Relaxed point defects in N2Th3Te2O (P-4m2)

Each is one defect in a periodic cell, named by the atoms that it adds and removes. Nearby atoms may have rearranged, and its site needn't be the most stable one. Unless it was free, the lattice is the bulk crystal's, which may come from another functional.

O in place of one Th atom (N32O17Te32Th47, charge -1, atomic moments summing to 0.6 μB), relaxed in r2SCAN+rVV10:
128
Lattice="8.2113 8.2113 0 -8.2113 8.2113 0 0 0 20.8637" pbc="T T T"
N -2.041 2.053 0.006
N -4.094 4.106 0.016
N 0.012 4.104 0.003
N -6.147 6.162 0.015
N -2.042 6.157 0.013
N 2.065 6.155 0.015
N -8.2 8.213 0.003
N -4.095 8.212 0.009
N 0.01 8.212 0.024
N 4.118 8.211 0.016
N -6.147 10.264 0.003
N -2.041 10.264 0.022
N 2.062 10.264 0.03
N -4.095 12.316 0.009
N 0.01 12.316 0.024
N -2.042 14.372 0.014
Th 0.013 2.053 1.127
Th -4.094 6.161 1.135
Th 0.011 6.154 1.133
Th 4.117 6.156 1.134
Th -4.098 10.264 1.132
Th 0.008 10.264 1.148
Th 4.121 10.264 1.138
Th 0.011 14.374 1.134
Te -2.039 4.106 3.277
Te 2.07 4.105 3.28
Te -6.143 8.21 3.28
Te -2.041 8.215 3.284
Te 2.065 8.213 3.287
Te 6.17 8.211 3.278
Te -2.041 12.314 3.283
Te 2.065 12.314 3.284
Th 0.028 2.052 5.399
Th -4.09 6.158 5.384
Th 0.02 6.163 5.391
Th 4.122 6.159 5.385
Th -4.084 10.264 5.401
Th 0.018 10.264 5.409
Th 4.112 10.264 5.393
Th 0.021 14.365 5.391
O -2.043 2.053 6.394
N -4.099 4.113 6.434
N 0.029 4.118 6.417
O -2.04 6.156 6.425
O 2.075 6.161 6.45
N -8.183 8.198 6.418
N -4.086 8.2 6.444
N 0.018 8.207 6.447
N 4.113 8.204 6.434
O -6.126 10.264 6.419
O -2.036 10.264 6.432
O 2.066 10.264 6.439
N -4.086 12.327 6.444
N 0.018 12.321 6.447
O -2.039 14.372 6.426
O -6.136 6.156 6.451
Th -2.033 4.099 7.786
Th 2.074 4.109 7.813
Th -6.137 8.208 7.814
Th -2.038 8.212 7.815
Th 2.072 8.21 7.821
Th 6.178 8.218 7.787
Th -2.037 12.316 7.815
Th 2.071 12.318 7.821
Te 0.033 2.053 9.206
Te -4.075 6.144 9.344
Te -0.004 6.142 9.3
Te 4.139 6.167 9.345
Te -4.085 10.268 9.283
Te 0.015 10.262 9.288
Te 4.117 10.268 9.272
Te -0.004 14.387 9.3
Te -1.907 4.054 11.296
Te 6.306 8.263 11.297
Te -2.027 8.192 11.517
Te -2.033 12.335 11.516
Te 2.03 4.07 11.59
Te -6.184 8.245 11.591
Te 2.06 8.228 11.56
Te 2.064 12.302 11.559
O -2.011 2.053 12.048
Th 0.03 6.13 13.115
Th -4.098 6.158 13.082
Th 4.113 6.159 13.082
Th -4.126 10.264 13.078
Th 0.023 10.265 13.103
Th 4.185 10.264 13.138
Th 0.029 14.397 13.115
N -4.085 4.139 14.408
O -6.099 6.129 14.424
O 6.13 6.137 14.386
O -2.081 6.18 14.387
O 2.112 6.188 14.424
N -4.066 8.181 14.405
N 4.126 8.178 14.408
O -2.041 10.264 14.435
N -4.066 12.347 14.404
N 0.017 8.221 14.454
O -5.932 10.264 14.54
O 2.064 10.264 14.48
N 0.017 12.307 14.454
N -0.01 4.383 14.566
N -0.01 16.145 14.565
O 5.951 10.264 14.734
Th 2.017 4.07 15.415
Th -6.195 8.247 15.415
Th -1.994 4.101 15.507
Th -2.059 8.2 15.474
Th 2.091 8.201 15.485
Th 6.218 8.216 15.507
Th -2.059 12.328 15.473
Th 2.091 12.327 15.485
Te 0.03 2.054 17.63
Te -4.091 6.161 17.637
Te 4.119 6.156 17.637
Te -4.053 10.264 17.646
Te 0.007 10.264 17.64
Te 0.01 6.189 17.67
Te 4.067 10.265 17.683
Te 0.01 14.338 17.669
Th -2.046 4.109 19.73
Th 2.068 4.109 19.72
Th -6.144 8.208 19.72
Th -2.038 8.215 19.732
Th 2.06 8.216 19.738
Th 6.166 8.208 19.729
Th -2.038 12.314 19.732
Th 2.06 12.313 19.738

O in place of one Th atom (N32O17Te32Th47, charge -3, atomic moments summing to 0.6 μB), relaxed in r2SCAN+rVV10:
128
Lattice="8.2113 8.2113 0 -8.2113 8.2113 0 0 0 20.8637" pbc="T T T"
N -2.04 2.053 0.007
N -4.093 4.107 0.016
N 0.013 4.104 0.005
N -6.145 6.161 0.016
N -2.042 6.156 0.018
N 2.066 6.155 0.016
N -8.198 8.212 0.005
N -4.095 8.211 0.012
N 0.012 8.212 0.028
N 4.119 8.21 0.016
N -6.146 10.264 0.003
N -2.039 10.264 0.027
N 2.063 10.264 0.03
N -4.095 12.317 0.011
N 0.012 12.316 0.028
N -2.042 14.372 0.018
Th 0.015 2.053 1.125
Th -4.095 6.16 1.136
Th 0.013 6.154 1.134
Th 4.117 6.156 1.135
Th -4.098 10.264 1.132
Th 0.011 10.264 1.148
Th 4.121 10.264 1.135
Th 0.013 14.374 1.134
Te -2.037 4.107 3.256
Te 2.072 4.106 3.257
Te -6.141 8.211 3.258
Te -2.04 8.211 3.262
Te 2.067 8.21 3.261
Te 6.174 8.209 3.257
Te -2.04 12.316 3.263
Te 2.067 12.318 3.262
Th 0.025 2.052 5.409
Th -4.083 6.16 5.393
Th 0.022 6.163 5.394
Th 4.128 6.157 5.393
Th -4.081 10.264 5.396
Th 0.019 10.264 5.403
Th 4.126 10.264 5.395
Th 0.022 14.365 5.394
O -2.037 2.053 6.391
N -4.088 4.111 6.413
N 0.028 4.119 6.405
O -6.134 6.156 6.417
O -2.033 6.161 6.414
O 2.078 6.161 6.416
N -8.183 8.198 6.405
N -4.084 8.21 6.428
N 0.021 8.213 6.423
N 4.123 8.206 6.414
O -6.125 10.264 6.402
O -2.035 10.264 6.421
O 2.072 10.264 6.411
N -4.084 12.318 6.427
N 0.02 12.315 6.424
O -2.033 14.366 6.414
Th -2.028 4.103 7.808
Th 2.07 4.104 7.81
Th -6.141 8.213 7.81
Th -2.034 8.213 7.817
Th 2.078 8.212 7.808
Th 6.184 8.213 7.808
Th -2.035 12.315 7.816
Th 2.079 12.316 7.808
Te 0.03 2.055 9.22
Te 4.134 10.264 9.244
Te -4.084 6.161 9.281
Te 0.028 6.158 9.257
Te 4.126 6.157 9.281
Te -4.097 10.263 9.283
Te 0.018 10.271 9.259
Te 0.027 14.363 9.259
Te -1.975 4.196 11.38
Te 6.235 8.121 11.377
Te -2.033 8.216 11.534
Te -2.026 12.312 11.532
Te 2.072 8.236 11.57
Te 2.065 12.293 11.568
Te 2.03 4.092 11.67
Te -6.178 8.227 11.671
O 6.144 10.258 11.957
Th 0.026 6.137 13.112
Th -4.1 6.166 13.065
Th 4.111 6.15 13.065
Th -4.153 10.265 13.081
Th 0.024 10.264 13.106
Th 4.229 10.265 13.088
Th 0.026 14.392 13.113
N -4.083 4.141 14.42
O -6.098 6.12 14.439
O 6.122 6.123 14.407
O -2.089 6.195 14.407
O 2.114 6.198 14.439
N -4.067 8.19 14.431
N 4.129 8.176 14.42
O -2.043 10.264 14.445
N -4.067 12.339 14.431
N 0.017 8.23 14.47
O 2.059 10.264 14.485
N 0.017 12.298 14.469
N -0.02 4.412 14.604
O -5.936 10.265 14.588
N -0.02 16.117 14.603
O 5.966 10.264 14.733
Th 2.013 4.082 15.402
Th -6.198 8.236 15.402
Th -2.006 4.106 15.496
Th -2.062 8.205 15.469
Th 2.102 8.211 15.468
Th 6.205 8.211 15.497
Th -2.062 12.324 15.469
Th 2.102 12.318 15.468
Te 0.03 2.053 17.658
Te -4.098 6.161 17.666
Te 0.008 6.195 17.705
Te 4.113 6.156 17.667
Te -4.049 10.263 17.685
Te 0.015 10.264 17.674
Te 4.074 10.264 17.708
Te 0.007 14.334 17.705
Th -2.043 4.11 19.725
Th 2.068 4.108 19.716
Th -6.143 8.208 19.716
Th -2.036 8.215 19.73
Th 2.06 8.215 19.733
Th 6.168 8.207 19.725
Th -2.036 12.313 19.73
Th 2.06 12.313 19.733

N in place of one O atom (N33O15Te32Th48, charge -1), relaxed in r2SCAN+rVV10:
128
Lattice="8.2113 8.2113 0 -8.2113 8.2113 0 0 0 20.8637" pbc="T T T"
N -6.158 10.263 -0.001
Th -0.001 2.052 1.137
Th -4.104 6.156 1.136
Th 0 6.159 1.135
Th 4.107 6.159 1.136
Th -4.104 10.263 1.137
Th 0.001 10.264 1.137
Th 4.106 10.263 1.137
Th 0 14.368 1.135
Te -2.063 4.112 3.234
Te 2.052 4.116 3.229
Te -6.159 8.199 3.233
Te -2.044 8.204 3.235
Te 2.053 8.215 3.24
Te 6.149 8.205 3.233
Te -2.045 12.321 3.233
Te 2.053 12.312 3.238
Th 0.043 2.053 5.391
Th -4.102 6.164 5.393
Th -0.003 6.153 5.393
Th 4.109 6.153 5.393
Th -4.149 10.264 5.391
Th -0.01 10.264 5.399
Th 4.115 10.264 5.398
Th -0.003 14.375 5.393
N 2.052 2.053 6.444
N -4.107 4.106 6.424
N -0.031 4.121 6.432
O -6.158 6.157 6.41
O -2.053 6.158 6.425
O 2.052 6.161 6.411
O 6.158 6.159 6.425
N -4.075 8.196 6.431
N 0.002 8.21 6.425
N 4.103 8.21 6.426
N 8.183 8.195 6.431
O -2.05 10.264 6.438
O 2.052 10.264 6.419
O 6.155 10.262 6.437
N -4.076 12.332 6.432
N 0.002 12.317 6.426
Th -2.044 4.103 7.801
Th 2.054 4.055 7.778
Th -2.063 8.215 7.801
Th 2.051 8.203 7.796
Th 6.168 8.215 7.8
Th -6.16 8.262 7.777
Th -2.061 12.313 7.801
Th 2.053 12.324 7.796
Te -0.017 2.053 9.335
Te -4.105 6.158 9.295
Te 0.003 6.158 9.295
Te 4.103 6.161 9.295
Te -4.09 10.26 9.334
Te 0.009 10.265 9.297
Te 4.097 10.262 9.295
Te 0.002 14.365 9.295
Te -2.057 4.11 11.58
Te 2.05 4.108 11.579
Te -6.159 8.205 11.581
Te -2.05 8.206 11.58
Te 2.055 8.211 11.578
Te 6.15 8.204 11.581
Te -2.049 12.322 11.578
Te 2.051 12.318 11.578
Th -0.001 2.052 13.046
Th -4.105 10.264 13.046
Th -4.106 6.159 13.053
Th 0 6.158 13.053
Th 4.106 6.157 13.054
Th 0 10.264 13.053
Th 4.106 10.264 13.053
Th 0 14.371 13.053
N -0.001 0 14.436
O -2.054 2.052 14.437
O 2.053 2.053 14.436
N -4.106 4.105 14.437
N -0.001 4.105 14.435
O -6.158 6.158 14.439
O -2.053 6.158 14.439
O 2.053 6.159 14.439
O 6.159 6.159 14.44
N -4.104 8.211 14.435
N 0.001 8.212 14.437
N 4.106 8.212 14.437
O -2.052 10.264 14.437
O 2.053 10.264 14.438
N -4.104 12.317 14.435
N 0.001 12.316 14.437
Th -2.053 4.105 15.467
Th 2.053 4.104 15.464
Th -6.158 8.212 15.464
Th -2.053 8.212 15.467
Th 2.053 8.211 15.468
Th 6.159 8.211 15.467
Th -2.053 12.317 15.467
Th 2.053 12.317 15.468
Te 0.001 2.053 17.604
Te -4.105 6.159 17.604
Te 0.001 6.157 17.604
Te 4.105 6.156 17.604
Te -4.107 10.263 17.604
Te 0 10.264 17.604
Te 4.107 10.264 17.604
Te 0 14.37 17.605
Th -2.052 4.105 19.727
Th 2.053 4.104 19.729
Th -6.158 8.211 19.728
Th -2.053 8.211 19.727
Th 2.054 8.211 19.726
Th 6.159 8.211 19.727
Th -2.052 12.316 19.728
Th 2.053 12.316 19.727
N 0 0 20.858
N -2.052 2.052 20.86
N -4.105 4.104 20.857
N 0 4.104 20.858
N -6.158 6.158 20.858
N -2.052 6.158 20.857
N 2.054 6.158 20.858
N 6.159 6.158 20.857
N -4.105 8.211 20.858
N 0.001 8.211 20.856
N 4.106 8.211 20.857
N -2.052 10.263 20.86
N 2.053 10.264 20.859
N -4.105 12.315 20.859
N 0.001 12.316 20.856

N in place of one Te atom (N33O16Te31Th48, charge -1), relaxed in r2SCAN+rVV10:
128
Lattice="8.2113 8.2113 0 -8.2113 8.2113 0 0 0 20.8637" pbc="T T T"
N 2.047 2.05 0.013
N -0.004 4.101 0.01
N 4.102 4.104 0.002
N -2.056 6.156 0.004
N 2.049 6.158 0.001
N 6.154 6.156 0.005
N -4.109 8.209 0.002
N -0.004 8.209 0.001
N 4.1 8.21 0.003
N 8.207 8.211 0.01
N -2.058 10.262 0.003
N 2.048 10.262 0.002
N 6.157 10.262 0.014
N -0.003 12.314 0
N 4.1 12.313 0.002
N 2.049 14.365 0
Th -4.11 10.262 1.146
Th -0.002 10.261 1.149
Th -0.002 14.367 1.15
Th -0.005 2.05 1.169
Th -4.111 6.154 1.154
Th -0.002 6.156 1.151
Th 4.1 6.158 1.156
Th 4.1 10.262 1.155
Te 2.054 4.134 3.234
Te -6.159 8.18 3.232
Te -2.04 8.205 3.24
Te -2.04 12.32 3.237
Te -2.073 4.107 3.257
Te 2.054 8.225 3.258
Te 6.137 8.21 3.257
Te 2.056 12.301 3.259
Th -0.009 6.175 5.401
Th -4.048 10.264 5.351
Th 0.014 10.265 5.429
Th 4.105 10.266 5.438
Th -0.009 14.354 5.4
Th -0.006 2.054 5.536
Th 4.074 6.11 5.467
Th -4.139 6.209 5.468
O -6.062 10.263 6.203
N -0.087 4.174 6.415
O 2.025 6.175 6.446
N 8.124 8.144 6.415
N -4.051 12.289 6.449
O 2.024 14.355 6.447
N -4.095 4.108 6.479
O -2.065 6.166 6.477
O 6.147 6.152 6.477
N -4.054 8.241 6.451
N 0.003 8.219 6.463
N 4.118 8.212 6.478
O -2.022 10.264 6.464
O 2.061 10.265 6.463
O 6.126 10.265 6.533
N 0.004 12.311 6.462
Th -2.052 4.114 7.825
Th -2.085 8.219 7.823
Th 2.046 8.18 7.829
Th 6.159 8.204 7.825
Th -2.084 12.31 7.823
Th 2.044 12.349 7.83
Th 1.863 3.896 7.919
Th -6.347 8.42 7.918
N 0.532 2.053 8.213
Te -0.014 6.147 9.348
Te 4.091 6.138 9.323
Te -4.12 6.176 9.32
Te -4.087 10.267 9.347
Te 0.017 10.264 9.332
Te 4.119 10.267 9.342
Te -0.018 14.385 9.349
Te -1.996 4.049 11.523
Te 2.001 4.041 11.532
Te -6.216 8.277 11.533
Te 6.216 8.271 11.521
Te -2.05 8.206 11.579
Te 2.055 8.215 11.572
Te -2.054 12.327 11.581
Te 2.061 12.316 11.573
Th -4.104 6.159 13.01
Th 0.001 6.152 13.041
Th 4.108 6.16 13.01
Th -4.112 10.264 13.041
Th 0.001 10.266 13.044
Th 4.117 10.264 13.037
Th 0.001 14.377 13.041
Th -0.001 2.053 13.134
N -4.095 4.114 14.408
N 4.097 4.114 14.41
O -6.152 6.166 14.406
O -2.057 6.15 14.408
O 2.059 6.151 14.406
O 6.154 6.167 14.408
N -4.114 8.204 14.409
N 0.002 8.206 14.428
N 4.116 8.203 14.408
O -2.056 10.265 14.433
O 2.06 10.264 14.429
N 0.002 12.323 14.428
N 0 4.111 14.463
O -6.153 10.265 14.469
O 6.154 10.264 14.467
N 0 16.418 14.463
Th -2.056 8.207 15.447
Th 2.059 8.207 15.447
Th -2.056 12.323 15.447
Th 2.059 12.322 15.446
Th -2.063 4.118 15.484
Th 2.063 4.118 15.482
Th -6.148 8.2 15.482
Th 6.149 8.2 15.484
Te -0.004 2.051 17.617
Te -4.109 6.159 17.597
Te -0.002 6.163 17.6
Te 4.104 6.157 17.596
Te -4.104 10.264 17.599
Te -0.002 10.263 17.595
Te 4.099 10.264 17.598
Te -0.001 14.364 17.6
Th -2.056 4.1 19.745
Th 2.046 4.102 19.744
Th -6.166 8.211 19.744
Th -2.056 8.208 19.737
Th 2.049 8.21 19.736
Th 6.156 8.212 19.746
Th -2.056 12.315 19.738
Th 2.049 12.313 19.736

N in place of one Th atom (N33O16Te32Th47, charge +1), loosely relaxed in r2SCAN+rVV10:
128
Lattice="8.2113 8.2113 0 -8.2113 8.2113 0 0 0 20.8637" pbc="T T T"
N -4.109 4.119 -0.001
N 4.1 4.119 -0.001
N -6.164 6.172 0
N -2.059 6.168 0.007
N 2.05 6.168 0.006
N 6.155 6.172 -0.001
N -4.112 8.224 0.007
N -0.004 8.227 0.02
N 4.103 8.224 0.005
N -2.057 10.281 0.014
N 2.048 10.28 0.014
N -0.005 12.333 0.002
Th -0.005 2.066 1.128
Th -4.111 6.171 1.136
Th -0.004 6.167 1.137
Th 4.102 6.172 1.135
Th -4.114 10.279 1.136
Th -0.004 10.281 1.146
Th 4.105 10.278 1.136
Th -0.005 14.387 1.132
Te -2.056 4.129 3.29
Te 2.053 4.128 3.288
Te -6.158 8.23 3.279
Te -2.058 8.228 3.294
Te 2.05 8.228 3.293
Te 6.153 8.231 3.279
Te -2.059 12.332 3.288
Te 2.053 12.333 3.289
Th -0.007 2.1 5.411
Th -4.109 6.187 5.402
Th -0.006 6.195 5.421
Th 4.097 6.188 5.401
Th -4.108 10.3 5.411
Th -0.006 10.29 5.423
Th 4.095 10.3 5.412
Th -0.007 14.386 5.386
N -0.006 0.016 6.423
O -2.068 2.094 6.438
O 2.054 2.094 6.436
N -4.112 4.147 6.49
N 4.099 4.147 6.489
N -0.007 4.154 6.462
O -6.165 6.184 6.453
O -2.07 6.19 6.486
O 2.058 6.19 6.487
O 6.151 6.184 6.454
N -4.116 8.236 6.457
N -0.006 8.241 6.475
N 4.103 8.236 6.458
O -2.064 10.295 6.47
O 2.051 10.295 6.47
N -0.007 12.348 6.469
Th -2.054 4.138 7.843
Th 2.039 4.137 7.842
Th -6.177 8.248 7.785
Th -2.064 8.239 7.839
Th 2.049 8.241 7.839
Th 6.164 8.248 7.787
Th -2.061 12.345 7.832
Th 2.047 12.345 7.832
Te -0.007 2.103 9.271
Te -4.14 10.299 9.341
Te -0.007 10.29 9.321
Te 4.122 10.298 9.341
Te -0.003 14.411 9.327
Te -4.174 6.243 9.424
Te -0.004 6.2 9.358
Te 4.155 6.247 9.421
Te -6.28 8.206 11.508
Te -2.082 8.192 11.534
Te 2.063 8.193 11.533
Te 6.266 8.212 11.502
Te -2.067 12.25 11.491
Te 2.047 12.252 11.488
Te -2.037 4.021 11.632
Te 2.018 4.022 11.63
N -0.005 0.572 12.919
Th -4.102 6.099 13.035
Th 4.085 6.1 13.035
Th -0.01 14.163 12.958
Th -0.009 6.071 13.058
Th -0.009 10.186 13.067
Th -4.138 10.266 13.081
Th 4.122 10.266 13.08
N -0.012 0.047 14.08
O -2.122 6.16 14.393
O 2.105 6.16 14.393
N -4.11 8.141 14.406
N 4.093 8.142 14.406
N -0.008 8.187 14.426
O -2.068 10.231 14.43
O 2.05 10.232 14.429
N -4.06 12.319 14.388
N -0.009 12.265 14.374
N 4.044 12.319 14.388
O -2.005 14.361 14.381
O 1.986 14.362 14.38
O -5.953 10.196 14.546
O 5.936 10.197 14.546
N -0.009 4.385 14.583
Th -2.011 4.053 15.401
Th 1.993 4.053 15.4
Th -6.074 8.211 15.447
Th 6.055 8.211 15.447
Th -2.055 8.159 15.469
Th 2.037 8.16 15.469
Th -2.067 12.298 15.469
Th 2.048 12.298 15.467
Te -0.009 14.408 17.543
Te -0.006 2.033 17.551
Te -4.136 6.156 17.591
Te -0.008 6.207 17.649
Te 4.117 6.157 17.59
Te -4.087 10.238 17.611
Te 4.076 10.239 17.611
Te -0.005 10.286 17.6
Th -2.057 4.123 19.717
Th 2.048 4.123 19.717
Th -6.16 8.226 19.722
Th -2.053 8.227 19.735
Th 2.044 8.227 19.734
Th 6.151 8.226 19.721
Th -2.058 12.327 19.728
Th 2.049 12.327 19.729
N -0.005 0.014 20.859
N -2.056 2.069 20.859
N 2.047 2.069 20.86
N -0.005 4.117 20.857

N in place of one Th atom (N33O16Te32Th47, charge -1), loosely relaxed in r2SCAN+rVV10:
128
Lattice="8.2113 8.2113 0 -8.2113 8.2113 0 0 0 20.8637" pbc="T T T"
N -0.002 0.023 0.044
N -2.043 2.061 0.049
N 2.04 2.061 0.049
N -0.001 8.223 -0.001
N -2.051 10.273 0.001
N 2.049 10.273 0.001
N -0.001 4.102 0.051
Th -4.105 6.167 1.137
Th 4.102 6.166 1.137
Th -4.102 10.269 1.15
Th -0.001 10.274 1.14
Th 0 14.375 1.147
Th -0.001 2.062 1.236
Th -0.002 6.175 1.154
Th 4.1 10.27 1.151
Te -2.146 4.173 3.23
Te 2.141 4.169 3.232
Te -6.046 8.108 3.189
Te 6.043 8.112 3.194
Te 2.034 8.248 3.244
Te -2.034 8.252 3.243
Te -1.997 12.317 3.261
Te 1.993 12.312 3.263
N -0.132 1.354 5.22
Th -0.002 6.033 5.355
Th -4.101 6.149 5.367
Th 4.101 6.154 5.37
Th -4.134 10.247 5.378
Th -0.001 10.175 5.361
Th 4.136 10.242 5.384
Th 0.001 14.208 5.359
N 0.128 0.593 6.013
O -2.067 6.14 6.411
O 2.063 6.139 6.413
O -6.201 6.243 6.372
O 6.205 6.266 6.369
N -0.002 8.163 6.427
O -2.047 10.239 6.419
O 2.044 10.241 6.42
N -4.03 12.319 6.41
N -0.004 12.286 6.359
N 4.035 12.314 6.409
N -4.052 8.184 6.47
N 4.043 8.183 6.481
N -0.002 4.244 6.586
O -5.923 10.204 6.653
O 5.926 10.19 6.663
Th -1.974 4.036 7.739
Th 1.971 4.037 7.737
Th -2.01 8.163 7.792
Th 2.001 8.164 7.795
Th -2.086 12.29 7.771
Th 2.086 12.29 7.771
Th -5.926 8.277 7.918
Th 5.91 8.271 7.939
Te -0.002 14.467 9.036
Te -0.004 1.961 9.275
Te -4.08 6.109 9.312
Te 4.064 6.102 9.321
Te -0.008 10.281 9.28
Te 0.002 6.141 9.381
Te -4.017 10.291 9.409
Te 4.017 10.286 9.414
Te -2.049 4.076 11.582
Te 2.046 4.081 11.583
Te -6.164 8.18 11.576
Te -2.047 8.206 11.59
Te 2.042 8.196 11.589
Te 6.161 8.185 11.571
Te -2.014 12.348 11.573
Te 2.011 12.354 11.58
Th -0.002 6.143 13.05
Th -4.101 10.258 13.05
Th 4.097 10.259 13.049
Th -0.001 2.04 13.07
Th -4.105 6.147 13.064
Th 4.103 6.147 13.064
Th -0.001 10.258 13.072
Th -0.002 14.368 13.118
N -0.002 4.087 14.445
O -2.054 6.146 14.439
O 2.051 6.146 14.438
N -4.107 8.204 14.437
N -0.001 8.207 14.441
N 4.105 8.204 14.435
O -6.155 10.251 14.441
O -2.053 10.262 14.437
O 2.05 10.262 14.438
O 6.152 10.25 14.439
N -4.102 12.309 14.432
N 4.1 12.309 14.432
O -6.157 6.156 14.462
O 6.154 6.156 14.461
N 8.209 8.209 14.456
N -0.002 12.314 14.465
Th -2.056 4.095 15.476
Th 2.053 4.095 15.476
Th -6.148 8.21 15.495
Th -2.053 8.201 15.473
Th 2.05 8.201 15.473
Th 6.145 8.21 15.496
Th -2.061 12.308 15.492
Th 2.057 12.307 15.491
Te -0.001 2.055 17.617
Te -4.104 6.158 17.603
Te -0.001 6.153 17.599
Te 4.103 6.159 17.603
Te -4.112 10.264 17.603
Te 0 10.263 17.596
Te 4.111 10.263 17.604
Te -0.002 14.379 17.614
Th -2.052 8.22 19.733
Th 2.05 8.22 19.734
Th -2.054 12.327 19.735
Th 2.052 12.327 19.734
Th -2.041 4.103 19.763
Th 2.039 4.102 19.763
Th -6.172 8.233 19.761
Th 6.169 8.233 19.761
N 4.105 4.105 20.858
N -6.165 6.165 20.852
N -2.043 6.168 20.857
N 2.042 6.167 20.858
N 6.162 6.166 20.854
N -4.103 8.228 20.85
N 4.101 8.227 20.853
N -0.001 12.324 20.86
N 4.104 12.317 20.856

N in place of one Th atom (N33O16Te32Th47, charge -3), loosely relaxed in r2SCAN+rVV10:
128
Lattice="8.2113 8.2113 0 -8.2113 8.2113 0 0 0 20.8637" pbc="T T T"
N -0.001 4.075 0.018
N -6.171 10.247 0.021
N 6.169 10.247 0.021
N -0.001 16.417 0.018
Th -4.107 6.139 1.123
Th -0.001 6.144 1.136
Th 4.104 6.139 1.123
Th -4.102 10.248 1.13
Th -0.001 10.248 1.116
Th 4.1 10.248 1.13
Th -0.001 14.346 1.132
Th -0.001 2.037 1.214
Te -2.11 4.167 3.186
Te 2.109 4.167 3.187
Te -6.084 8.121 3.167
Te 6.083 8.12 3.166
Te -2.014 8.199 3.181
Te 2.011 8.199 3.18
Te -2.031 12.275 3.165
Te 2.03 12.274 3.164
Th -4.109 6.157 5.335
Th 4.11 6.157 5.335
Th -4.124 10.245 5.319
Th 4.126 10.245 5.319
Th 0.001 14.457 5.337
Th 0.001 6.179 5.393
Th 0.001 10.286 5.357
O -6.146 6.146 6.375
O 6.147 6.147 6.375
O -2.083 6.178 6.375
O 2.084 6.178 6.375
N -4.052 8.189 6.365
N 0.001 8.211 6.365
N 4.053 8.189 6.365
O -2.048 10.26 6.382
O 2.048 10.26 6.383
N -4.048 12.316 6.382
N 0 12.335 6.383
N 4.05 12.316 6.382
O 5.887 10.229 6.55
N 0.001 4.226 6.551
O -5.886 10.23 6.55
N 0.001 16.23 6.575
N 0 3.066 7.082
Th -2.154 4.006 7.745
Th 2.155 4.006 7.744
Th -2.086 8.197 7.74
Th 2.087 8.197 7.74
Th -6.222 8.259 7.693
Th 6.223 8.259 7.692
Th -2.038 12.333 7.742
Th 2.039 12.334 7.742
Te 0.001 6.131 9.2
Te -4.133 6.162 9.269
Te 4.134 6.164 9.269
Te -4.044 10.25 9.349
Te 4.042 10.25 9.35
Te 0.001 10.25 9.253
Te -0.005 14.355 9.352
Te -0.001 2.053 9.501
Te -2.061 4.127 11.593
Te 2.062 4.126 11.593
Te -6.165 8.222 11.586
Te -2.028 8.194 11.589
Te 2.031 8.194 11.588
Te 6.167 8.217 11.584
Te -2.041 12.321 11.598
Te 2.045 12.315 11.597
Th 0 2.062 13.036
Th -4.108 6.162 13.045
Th 4.108 6.161 13.045
Th -4.104 10.266 13.033
Th 4.105 10.265 13.033
Th 0.001 14.374 13.034
Th 0 6.154 13.068
Th 0 10.263 13.053
N 0 0.004 14.437
O -2.057 2.057 14.436
O 2.057 2.057 14.436
N -4.107 4.108 14.433
N 0 4.112 14.448
N 4.108 4.109 14.433
O -6.158 6.164 14.433
O -2.056 6.16 14.449
O 2.057 6.16 14.449
O 6.159 6.164 14.433
N -4.106 8.213 14.426
N 0.001 8.21 14.449
N 4.106 8.212 14.426
O -2.053 10.262 14.436
O 2.054 10.261 14.436
N 0.001 12.315 14.437
Th -2.059 4.105 15.465
Th 2.059 4.105 15.465
Th -6.16 8.216 15.458
Th -2.058 8.214 15.464
Th 2.059 8.213 15.465
Th 6.16 8.216 15.458
Th -2.053 12.32 15.454
Th 2.053 12.32 15.454
Te 0 2.047 17.602
Te 0 6.148 17.601
Te -4.108 6.152 17.593
Te 4.107 6.152 17.59
Te -4.111 10.26 17.594
Te 0.001 10.259 17.592
Te 4.112 10.26 17.595
Te 0 14.37 17.593
Th -2.04 4.077 19.742
Th 2.039 4.077 19.742
Th -6.171 8.205 19.743
Th -2.055 8.191 19.715
Th 2.053 8.19 19.715
Th 6.169 8.205 19.743
Th -2.055 12.301 19.712
Th 2.053 12.301 19.712
N -2.048 6.141 20.833
N 2.047 6.141 20.833
N -4.106 8.199 20.833
N -0.001 8.193 20.831
N 4.104 8.2 20.833
N -2.055 10.247 20.832
N 2.053 10.246 20.832
N -4.107 12.293 20.83
N -0.001 12.299 20.827
N 4.105 12.293 20.83
N -2.048 14.351 20.831
N 2.047 14.351 20.83
